Relaxed surfaces of NiTaTe2 (Pmna)

Miller indices refer to the conventional cell with roughly a = 7.9 Å, b = 7.6 Å, c = 6.3 Å. A slab's termination, or an adsorbate's site, needn't be the most stable one. Unless it was free, the lattice is the bulk crystal's, which may come from another functional.

A (010) slab (4 Ni, 4 Ta and 8 Te atoms), relaxed in RPBE:
16
Lattice="6.239 0 0 0 7.8914 0 0 0 19.6219" pbc="T T F"
Te 4.679 1.973 7.433
Te 4.679 5.919 7.433
Te 1.578 0 8.108
Te 1.541 3.946 8.108
Ni 5.33 0 8.948
Ni 4.029 3.946 8.948
Ta 3.12 1.623 9.811
Ta 0 2.323 9.811
Ta 0 5.569 9.811
Ta 3.12 6.268 9.811
Ni 0.909 0 10.674
Ni 2.21 3.946 10.674
Te 4.661 0 11.514
Te 4.698 3.946 11.514
Te 1.56 1.973 12.189
Te 1.56 5.919 12.189

A (010) slab with H added as an adsorbate (1 H, 4 Ni, 4 Ta and 8 Te atoms), relaxed in RPBE with the first 10 atoms held:
17
Lattice="6.239 0 0 0 7.8914 0 0 0 19.6219" pbc="T T F"
Te 4.679 1.973 6.183
Te 4.679 5.919 6.183
Te 1.578 0 6.858
Te 1.541 3.946 6.858
Ni 5.33 0 7.698
Ni 4.029 3.946 7.698
Ta 3.12 1.623 8.561
Ta 0 2.323 8.561
Ta 0 5.569 8.561
Ta 3.12 6.268 8.561
Ni 0.873 0.001 9.443
Ni 2.246 3.944 9.443
H 4.679 1.973 9.545
Te 4.734 4.121 10.313
Te 4.624 7.716 10.313
Te 1.56 1.973 10.942
Te 1.56 5.919 10.95

A (010) slab with H added as an adsorbate (1 H, 4 Ni, 4 Ta and 8 Te atoms), relaxed in RPBE with the first 10 atoms held:
17
Lattice="6.239 0 0 0 7.8914 0 0 0 19.6219" pbc="T T F"
Te 4.679 1.973 6.183
Te 4.679 5.919 6.183
Te 1.578 0 6.858
Te 1.541 3.946 6.858
Ni 5.33 0 7.698
Ni 4.029 3.946 7.698
Ta 3.12 1.623 8.561
Ta 0 2.323 8.561
Ta 0 5.569 8.561
Ta 3.12 6.268 8.561
Ni 2.187 3.927 9.433
Ni 0.934 7.88 9.422
Te 4.677 0.003 10.247
Te 4.648 4.094 10.246
H 5.969 2.394 10.369
Te 1.556 5.906 10.949
Te 1.728 1.898 10.959

A (010) slab with H added as an adsorbate (1 H, 4 Ni, 4 Ta and 8 Te atoms), relaxed in RPBE with the first 10 atoms held:
17
Lattice="6.239 0 0 0 7.8914 0 0 0 19.6219" pbc="T T F"
Te 4.679 1.973 6.183
Te 4.679 5.919 6.183
Te 1.578 0 6.858
Te 1.541 3.946 6.858
Ni 5.33 0 7.698
Ni 4.029 3.946 7.698
Ta 3.12 1.623 8.561
Ta 0 2.323 8.561
Ta 0 5.569 8.561
Ta 3.12 6.268 8.561
Ni 0.9 0 9.414
H 0.596 3.946 9.392
Ni 2.248 3.946 9.509
Te 4.655 0 10.259
Te 4.633 3.946 10.319
Te 1.57 1.902 10.973
Te 1.57 5.989 10.973

A (010) slab with S added as an adsorbate (4 Ni, 1 S, 4 Ta and 8 Te atoms), relaxed in RPBE with the first 10 atoms held:
17
Lattice="6.239 0 0 0 7.8914 0 0 0 19.6219" pbc="T T F"
Te 4.679 1.973 6.183
Te 4.679 5.919 6.183
Te 1.578 0 6.858
Te 1.541 3.946 6.858
Ni 5.33 0 7.698
Ni 4.029 3.946 7.698
Ta 3.12 1.623 8.561
Ta 0 2.323 8.561
Ta 0 5.569 8.561
Ta 3.12 6.268 8.561
Ni 2.207 3.946 9.428
Ni 0.858 0 9.453
Te 4.62 0 10.286
Te 4.693 3.946 10.266
Te 1.554 1.971 10.941
Te 1.554 5.92 10.941
S 4.702 0.001 12.61

A (010) slab with S added as an adsorbate (4 Ni, 1 S, 4 Ta and 8 Te atoms), relaxed in RPBE with the first 10 atoms held:
17
Lattice="6.239 0 0 0 7.8914 0 0 0 19.6219" pbc="T T F"
Te 4.679 1.973 6.183
Te 4.679 5.919 6.183
Te 1.578 0 6.858
Te 1.541 3.946 6.858
Ni 5.33 0 7.698
Ni 4.029 3.946 7.698
Ta 3.12 1.623 8.561
Ta 0 2.323 8.561
Ta 0 5.569 8.561
Ta 3.12 6.268 8.561
Ni 2.194 4.037 9.495
Ni 0.893 7.83 9.482
Te 4.716 3.989 10.284
Te 4.64 7.885 10.274
Te 1.555 1.979 10.93
Te 1.526 5.926 11.138
S 6.158 5.168 12.713

A (010) slab with CO2H added as an adsorbate (1 C, 1 H, 4 Ni, 2 O, 4 Ta and 8 Te atoms), relaxed in RPBE with the first 10 atoms held:
20
Lattice="6.239 0 0 0 7.8914 0 0 0 19.6219" pbc="T T F"
Te 4.679 1.973 6.183
Te 4.679 5.919 6.183
Te 1.578 0 6.858
Te 1.541 3.946 6.858
Ni 5.33 0 7.698
Ni 4.029 3.946 7.698
Ta 3.12 1.623 8.561
Ta 0 2.323 8.561
Ta 0 5.569 8.561
Ta 3.12 6.268 8.561
Ni 2.208 3.94 9.424
Ni 0.874 0.001 9.491
Te 4.697 3.943 10.249
Te 4.635 7.873 10.258
Te 1.584 5.902 10.947
Te 1.538 2.002 10.956
C 4.448 7.585 12.81
H 3.229 1.162 12.85
O 5.107 6.723 13.314
O 3.74 0.618 13.491

A (010) slab with CO2H added as an adsorbate (1 C, 1 H, 4 Ni, 2 O, 4 Ta and 8 Te atoms), relaxed in RPBE with the first 10 atoms held:
20
Lattice="6.239 0 0 0 7.8914 0 0 0 19.6219" pbc="T T F"
Te 4.679 1.973 6.183
Te 4.679 5.919 6.183
Te 1.578 0 6.858
Te 1.541 3.946 6.858
Ni 5.33 0 7.698
Ni 4.029 3.946 7.698
Ta 3.12 1.623 8.561
Ta 0 2.323 8.561
Ta 0 5.569 8.561
Ta 3.12 6.268 8.561
Ni 2.199 3.947 9.415
Ni 0.904 0.003 9.452
Te 4.685 3.958 10.251
Te 4.641 7.87 10.28
Te 1.563 1.981 10.935
Te 1.542 5.91 10.933
O 3.8 0.313 12.767
O 4.98 6.254 12.827
C 4.35 7.207 13.349
H 4.24 7.206 14.463

A (010) slab with O added as an adsorbate (4 Ni, 1 O, 4 Ta and 8 Te atoms), relaxed in RPBE with the first 10 atoms held:
17
Lattice="6.239 0 0 0 7.8914 0 0 0 19.6219" pbc="T T F"
Te 4.679 1.973 6.183
Te 4.679 5.919 6.183
Te 1.578 0 6.858
Te 1.541 3.946 6.858
Ni 5.33 0 7.698
Ni 4.029 3.946 7.698
Ta 3.12 1.623 8.561
Ta 0 2.323 8.561
Ta 0 5.569 8.561
Ta 3.12 6.268 8.561
Ni 0.924 0.008 9.426
Ni 2.195 3.938 9.426
O 4.679 5.919 9.907
Te 4.743 0.343 10.348
Te 4.616 3.603 10.348
Te 1.56 1.973 10.958
Te 1.56 5.919 10.95

A (010) slab (4 Ni, 4 Ta and 8 Te atoms), relaxed in RPBE with the first 10 atoms held:
16
Lattice="6.239 0 0 0 7.8914 0 0 0 19.6219" pbc="T T F"
Te 4.679 1.973 6.183
Te 4.679 5.919 6.183
Te 1.578 0 6.858
Te 1.541 3.946 6.858
Ni 5.33 0 7.698
Ni 4.029 3.946 7.698
Ta 3.12 1.623 8.561
Ta 0 2.323 8.561
Ta 0 5.569 8.561
Ta 3.12 6.268 8.561
Ni 0.913 -0.001 9.426
Ni 2.206 3.946 9.426
Te 4.661 0 10.263
Te 4.698 3.945 10.263
Te 1.56 1.973 10.942
Te 1.56 5.919 10.941

A (010) slab with CH3 added as an adsorbate (1 C, 3 H, 4 Ni, 4 Ta and 8 Te atoms), relaxed in RPBE with the first 10 atoms held:
20
Lattice="6.239 0 0 0 7.8914 0 0 0 19.6219" pbc="T T F"
Te 4.679 1.973 6.183
Te 4.679 5.919 6.183
Te 1.578 0 6.858
Te 1.541 3.946 6.858
Ni 5.33 0 7.698
Ni 4.029 3.946 7.698
Ta 3.12 1.623 8.561
Ta 0 2.323 8.561
Ta 0 5.569 8.561
Ta 3.12 6.268 8.561
Ni 2.21 3.945 9.428
Ni 0.853 0 9.491
Te 4.639 0.002 10.238
Te 4.697 3.947 10.252
Te 1.56 5.897 10.95
Te 1.562 1.993 10.951
C 4.595 0.033 12.509
H 4.994 1.006 12.811
H 5.232 7.095 12.833
H 3.551 7.79 12.806

A (010) slab with CH3 added as an adsorbate (1 C, 3 H, 4 Ni, 4 Ta and 8 Te atoms), relaxed in RPBE with the first 10 atoms held:
20
Lattice="6.239 0 0 0 7.8914 0 0 0 19.6219" pbc="T T F"
Te 4.679 1.973 6.183
Te 4.679 5.919 6.183
Te 1.578 0 6.858
Te 1.541 3.946 6.858
Ni 5.33 0 7.698
Ni 4.029 3.946 7.698
Ta 3.12 1.623 8.561
Ta 0 2.323 8.561
Ta 0 5.569 8.561
Ta 3.12 6.268 8.561
Ni 0.868 0.053 9.501
Ni 2.187 3.859 9.503
Te 4.69 3.95 10.244
Te 4.614 7.89 10.278
Te 1.559 5.916 10.938
Te 1.548 1.934 11.111
H 5.479 2.023 12.722
C 0.228 2.469 12.867
H 0.185 3.559 12.939
H 0.755 2.026 13.718

A (010) slab (8 Ni, 8 Ta and 16 Te atoms), relaxed in r2SCAN+rVV10:
32
Lattice="6.239 0 0 0 7.8914 0 0 0 26.9127" pbc="T T F"
Te 4.679 1.973 7.456
Te 4.679 5.919 7.456
Te 1.569 0 8.125
Te 1.55 3.946 8.125
Ni 5.345 0 8.925
Ni 4.013 3.946 8.925
Ta 3.118 1.623 9.776
Ta 0.002 2.323 9.776
Ta 0.002 5.568 9.776
Ta 3.118 6.269 9.776
Ni 0.901 0 10.63
Ni 2.218 3.946 10.63
Te 4.676 0 11.409
Te 4.683 3.946 11.409
Te 1.56 1.973 12.1
Te 1.56 5.919 12.1
Te 4.679 1.973 14.813
Te 4.679 5.919 14.813
Te 1.563 0 15.504
Te 1.556 3.946 15.504
Ni 5.338 0 16.283
Ni 4.021 3.946 16.283
Ta 3.121 1.623 17.137
Ta 6.237 2.323 17.137
Ta 6.237 5.568 17.137
Ta 3.121 6.269 17.137
Ni 0.894 0 17.988
Ni 2.226 3.946 17.988
Te 4.67 0 18.788
Te 4.689 3.946 18.788
Te 1.56 1.973 19.457
Te 1.56 5.919 19.457

A (010) slab with Ta4Te8 beyond the crystal's formula (12 Ni, 16 Ta and 32 Te atoms), relaxed in r2SCAN+rVV10:
60
Lattice="7.8914 0 0 0 12.478 0 0 0 26.9127" pbc="T T F"
Te 1.955 7.822 7.489
Te 5.937 7.822 7.489
Te 1.937 1.521 7.553
Te 5.954 1.521 7.553
Te 0 4.651 8.147
Te 3.946 4.685 8.13
Te 3.946 10.89 8.144
Te 0 11.095 8.498
Ni 3.946 2.248 8.935
Ni 0 7.107 8.953
Ni 3.946 8.435 8.963
Ta 1.678 3.161 9.783
Ta 6.214 3.161 9.783
Ta 2.31 6.231 9.817
Ta 5.582 6.231 9.817
Ta 1.682 9.308 9.834
Ta 6.209 9.308 9.834
Ta 2.387 12.472 9.815
Ta 5.505 12.472 9.815
Ni 3.946 4.04 10.673
Ni 0 5.344 10.663
Ni 3.946 10.23 10.695
Te 0 1.375 11.116
Te 0 7.808 11.443
Te 3.946 1.595 11.46
Te 3.946 7.796 11.484
Te 1.942 4.651 12.14
Te 5.949 4.651 12.14
Te 1.93 10.949 12.072
Te 5.961 10.949 12.072
Te 1.942 1.588 14.772
Te 5.949 1.588 14.772
Te 1.93 7.768 14.84
Te 5.961 7.768 14.84
Te 3.946 10.921 15.429
Te 3.946 4.644 15.453
Te 0 10.909 15.47
Te 0 4.864 15.797
Ni 0 0.895 16.249
Ni 3.946 2.199 16.239
Ni 3.946 8.487 16.217
Ta 2.31 0.008 17.095
Ta 5.582 0.008 17.095
Ta 1.678 3.078 17.13
Ta 6.214 3.078 17.13
Ta 2.387 6.245 17.098
Ta 5.505 6.245 17.098
Ta 1.682 9.409 17.078
Ta 6.209 9.409 17.078
Ni 3.946 10.282 17.95
Ni 3.946 3.991 17.978
Ni 0 11.61 17.96
Te 0 7.622 18.415
Te 0 1.588 18.766
Te 3.946 1.554 18.783
Te 3.946 7.827 18.768
Te 1.937 4.718 19.36
Te 5.954 4.718 19.36
Te 1.955 10.895 19.424
Te 5.937 10.895 19.424

A (010) slab with Ta2Te4 beyond the crystal's formula (14 Ni, 16 Ta and 32 Te atoms), relaxed in r2SCAN+rVV10:
62
Lattice="7.8914 0 0 0 12.478 0 0 0 26.9127" pbc="T T F"
Te 1.971 1.538 7.475
Te 5.92 1.538 7.475
Te 1.964 7.783 7.459
Te 5.928 7.783 7.459
Te 0 4.652 8.118
Te 3.946 4.655 8.15
Te 3.946 10.88 8.133
Te 0 10.926 8.332
Ni 0 7.107 8.927
Ni 3.946 8.425 8.938
Ni 0 0.881 8.959
Ni 3.946 2.187 8.954
Ta 1.592 3.108 9.792
Ta 6.299 3.108 9.792
Ta 2.31 6.226 9.778
Ta 5.582 6.226 9.778
Ta 1.706 9.297 9.82
Ta 6.186 9.297 9.82
Ta 2.349 12.423 9.797
Ta 5.543 12.423 9.797
Ni 3.946 4.002 10.643
Ni 0 5.327 10.638
Ni 3.946 10.199 10.696
Te 0 1.453 11.362
Te 3.946 1.531 11.429
Te 0 7.793 11.416
Te 3.946 7.755 11.46
Te 1.967 4.638 12.106
Te 5.925 4.638 12.106
Te 1.921 10.931 12.058
Te 5.97 10.931 12.058
Te 1.967 7.84 14.807
Te 5.925 7.84 14.807
Te 1.921 1.547 14.855
Te 5.97 1.547 14.855
Te 0 4.685 15.497
Te 3.946 4.723 15.452
Te 3.946 10.947 15.484
Te 0 11.025 15.551
Ni 3.946 2.279 16.217
Ni 0 7.151 16.275
Ni 3.946 8.476 16.27
Ta 2.349 0.055 17.116
Ta 5.543 0.055 17.116
Ta 1.706 3.181 17.093
Ta 6.186 3.181 17.093
Ta 2.31 6.252 17.134
Ta 5.582 6.252 17.134
Ta 1.592 9.37 17.12
Ta 6.299 9.37 17.12
Ni 3.946 4.053 17.975
Ni 0 5.371 17.986
Ni 3.946 10.291 17.959
Ni 0 11.597 17.954
Te 0 1.552 18.581
Te 3.946 1.598 18.779
Te 0 7.826 18.795
Te 3.946 7.823 18.763
Te 1.971 10.94 19.438
Te 5.92 10.94 19.438
Te 1.964 4.695 19.454
Te 5.928 4.695 19.454

A (010) slab with Ta2Te4 beyond the crystal's formula (14 Ni, 16 Ta and 32 Te atoms), relaxed in r2SCAN+rVV10:
62
Lattice="6.239 0 0 0 15.7828 0 0 0 26.9127" pbc="T T F"
Te 4.666 1.947 7.475
Te 4.71 5.911 7.457
Te 4.71 9.872 7.457
Te 4.666 13.835 7.475
Te 1.584 3.951 8.142
Te 1.594 7.891 8.118
Te 1.584 11.832 8.142
Te 1.533 0 8.347
Ni 4.05 3.937 8.942
Ni 5.371 7.891 8.919
Ni 4.05 11.846 8.942
Ni 5.345 0 8.982
Ta 3.172 1.685 9.849
Ta 0.05 2.32 9.781
Ta 0.017 5.558 9.791
Ta 3.135 6.265 9.767
Ta 3.135 9.518 9.767
Ta 0.017 10.225 9.791
Ta 0.05 13.463 9.781
Ta 3.172 14.098 9.849
Ni 0.929 7.891 10.62
Ni 2.253 3.974 10.666
Ni 2.253 11.808 10.666
Te 4.746 0 11.386
Te 4.706 3.923 11.437
Te 4.699 7.891 11.395
Te 4.706 11.86 11.437
Te 1.54 1.955 12.065
Te 1.58 5.942 12.106
Te 1.58 9.841 12.106
Te 1.54 13.828 12.065
Te 4.7 1.955 14.848
Te 4.659 5.942 14.807
Te 4.659 9.841 14.807
Te 4.7 13.828 14.848
Te 1.493 0 15.526
Te 1.533 3.923 15.476
Te 1.54 7.891 15.517
Te 1.533 11.86 15.476
Ni 3.986 3.974 16.247
Ni 3.986 11.808 16.247
Ni 5.31 7.891 16.293
Ta 3.067 1.685 17.064
Ta 6.189 2.32 17.131
Ta 6.222 5.558 17.122
Ta 3.104 6.265 17.146
Ta 3.104 9.518 17.146
Ta 6.222 10.225 17.122
Ta 6.189 13.463 17.131
Ta 3.067 14.098 17.064
Ni 0.894 0 17.931
Ni 2.189 3.937 17.97
Ni 0.868 7.891 17.994
Ni 2.189 11.846 17.97
Te 4.706 0 18.565
Te 4.655 3.951 18.771
Te 4.645 7.891 18.794
Te 4.655 11.832 18.771
Te 1.573 1.947 19.438
Te 1.573 13.835 19.438
Te 1.53 5.911 19.456
Te 1.53 9.872 19.456

A (010) slab with Ta2Te4 beyond the crystal's formula (6 Ni, 8 Ta and 16 Te atoms), relaxed in r2SCAN+rVV10:
30
Lattice="6.239 0 0 0 7.8914 0 0 0 26.9127" pbc="T T F"
Te 4.783 1.954 7.49
Te 4.783 5.938 7.49
Te 1.707 3.946 8.163
Te 1.634 0 8.359
Ni 5.448 0 8.989
Ni 4.162 3.946 8.971
Ta 0.144 2.343 9.807
Ta 0.144 5.549 9.807
Ta 3.268 1.69 9.853
Ta 3.268 6.201 9.853
Ni 2.371 3.946 10.723
Te 4.851 0 11.384
Te 4.809 3.946 11.487
Te 1.636 1.917 12.074
Te 1.636 5.975 12.074
Te 4.603 1.917 14.839
Te 4.603 5.975 14.839
Te 1.43 3.946 15.426
Te 1.388 0 15.528
Ni 3.868 3.946 16.19
Ta 2.971 1.69 17.059
Ta 6.095 2.343 17.106
Ta 6.095 5.549 17.106
Ta 2.971 6.201 17.059
Ni 0.791 0 17.924
Ni 2.077 3.946 17.942
Te 4.605 0 18.554
Te 4.532 3.946 18.75
Te 1.456 1.954 19.423
Te 1.456 5.938 19.423

A (010) slab with Ta4Te8 beyond the crystal's formula (4 Ni, 8 Ta and 16 Te atoms), relaxed in r2SCAN+rVV10:
28
Lattice="6.239 0 0 0 7.8914 0 0 0 26.9127" pbc="T T F"
Te 4.658 2.025 7.567
Te 4.658 5.866 7.567
Te 1.521 0 8.129
Te 1.738 3.946 8.495
Ni 5.338 0 8.945
Ta 3.111 1.58 9.828
Ta 6.229 2.23 9.829
Ta 6.229 5.661 9.829
Ta 3.111 6.312 9.828
Ni 0.895 0 10.701
Te 4.481 3.946 11.155
Te 4.719 0 11.497
Te 1.567 2.013 12.092
Te 1.567 5.878 12.092
Te 4.687 1.932 14.821
Te 4.687 5.959 14.821
Te 1.599 3.946 15.416
Te 1.362 0 15.758
Ni 4.014 3.946 16.212
Ta 3.11 1.716 17.083
Ta 6.23 2.366 17.084
Ta 6.23 5.526 17.084
Ta 3.11 6.176 17.083
Ni 2.219 3.946 17.967
Te 4.857 0 18.417
Te 4.641 3.946 18.784
Te 1.539 1.921 19.346
Te 1.539 5.971 19.346

A (010) slab with O2H added as an adsorbate (1 H, 4 Ni, 2 O, 4 Ta and 8 Te atoms), relaxed in RPBE with the first 10 atoms held:
19
Lattice="6.239 0 0 0 7.8914 0 0 0 19.6219" pbc="T T F"
Te 4.679 1.973 6.183
Te 4.679 5.919 6.183
Te 1.578 0 6.858
Te 1.541 3.946 6.858
Ni 5.33 0 7.698
Ni 4.029 3.946 7.698
Ta 3.12 1.623 8.561
Ta 0 2.323 8.561
Ta 0 5.569 8.561
Ta 3.12 6.268 8.561
Ni 2.205 3.948 9.421
Ni 0.892 7.888 9.47
Te 4.691 3.933 10.249
Te 4.623 7.86 10.275
Te 1.553 1.985 10.941
Te 1.542 5.904 10.942
O 3.981 7.47 12.519
O 4.364 0.643 13.411
H 5.113 0.236 13.891
